Relaxed structures: MoSe2 on BiTeI

In the stack, the two sheets are strained by up to about 3% to share a cell.

The stack (Bi4I4Mo7Se14Te4), relaxed in r2SCAN+rVV10:
33
Lattice="8.7314 0 0 -4.3657 7.5616 0 0 0 24.728" pbc="T T F"
Te 2.183 1.26 7.003
Te 6.548 1.26 7.003
Te -0.001 5.041 7.003
Te 4.366 5.042 7.003
Bi 4.365 0.001 8.708
Bi -2.183 3.782 8.708
Bi 2.182 3.78 8.709
Bi -4.365 7.561 8.709
I 0.003 2.524 10.79
I 4.363 2.519 10.78
I -2.184 6.302 10.792
I 2.185 6.3 10.791
Se 2.181 0.532 14.403
Se 7.79 1.608 14.408
Se 4.679 2.692 14.419
Se 1.559 3.772 14.402
Se -1.56 4.847 14.404
Se 4.053 5.931 14.402
Se 0.93 7.013 14.406
Mo 0.31 0.17 16.068
Mo 5.923 1.249 16.073
Mo 2.804 2.331 16.07
Mo -0.313 3.41 16.068
Mo 5.3 4.492 16.071
Mo 2.181 5.572 16.067
Mo -0.939 6.651 16.068
Se 2.181 0.531 17.73
Se 7.794 1.61 17.731
Se 4.676 2.691 17.733
Se 1.557 3.771 17.73
Se -1.56 4.85 17.731
Se 4.052 5.932 17.73
Se 0.933 7.011 17.731
